Relaxed point defects in CdSeAs2K6 (R-3m)

Each is one defect in a periodic cell, named by the atoms that it adds and removes. Nearby atoms may have rearranged, and its site needn't be the most stable one. Unless it was free, the lattice is the bulk crystal's, which may come from another functional.

One Se vacancy (As12Cd6K36Se5), relaxed in r2SCAN+rVV10:
59
Lattice="-5.6533 9.7919 0 5.6533 19.5837 0 11.3067 -6.5279 -13.5092" pbc="T T T"
Cd 11.304 3.253 -13.486
Cd 8.466 8.161 -13.495
K 14.136 14.692 -11.965
K 11.309 19.583 -11.975
K 11.307 0.001 -11.923
K 8.479 4.895 -11.915
K 11.309 9.79 -11.921
K 8.48 14.693 -11.914
As 5.646 3.257 -11.058
As 8.479 -1.63 -11.048
As 11.306 3.271 -11.009
As 8.486 8.159 -11.018
As 11.315 13.064 -11.039
As 8.482 17.954 -11.032
K 8.453 1.624 -10.024
K 5.636 6.511 -10.029
K 11.312 6.532 -9.99
K 8.508 11.441 -10.026
K 11.325 16.319 -10.036
K 8.479 21.228 -10.045
K 5.621 3.253 -7.794
K 2.819 8.147 -7.766
K 8.293 8.25 -7.768
K 5.636 12.845 -7.763
K 11.358 13.088 -7.803
K 8.693 18.075 -7.783
Se 2.861 1.678 -6.762
Se 0.049 6.531 -6.756
Se 5.604 6.525 -6.753
Se 8.48 11.424 -6.755
Se 2.793 11.377 -6.747
K 2.835 4.908 -5.743
K 0.033 9.803 -5.716
K 5.602 9.76 -5.706
K 2.614 14.565 -5.726
K 8.667 14.597 -5.741
K 5.671 19.794 -5.747
K 2.853 1.64 -3.485
K 0.017 6.545 -3.48
K 2.828 11.411 -3.464
K -0.018 16.32 -3.473
K 5.648 16.315 -3.519
K 2.799 21.199 -3.483
As 2.828 4.894 -2.461
As 0.007 9.798 -2.451
As 2.825 14.686 -2.478
As -0.009 19.576 -2.47
As 5.654 19.577 -2.5
As 2.82 24.481 -2.491
K 0 3.263 -1.586
K -2.826 8.161 -1.595
K 2.827 17.947 -1.595
K -0.002 22.849 -1.588
K 2.824 8.156 -1.544
K -0.002 13.056 -1.535
Cd -2.813 4.895 -0.014
Cd 2.827 14.688 0
Cd 0 19.584 0
Cd 5.656 19.595 -0.023
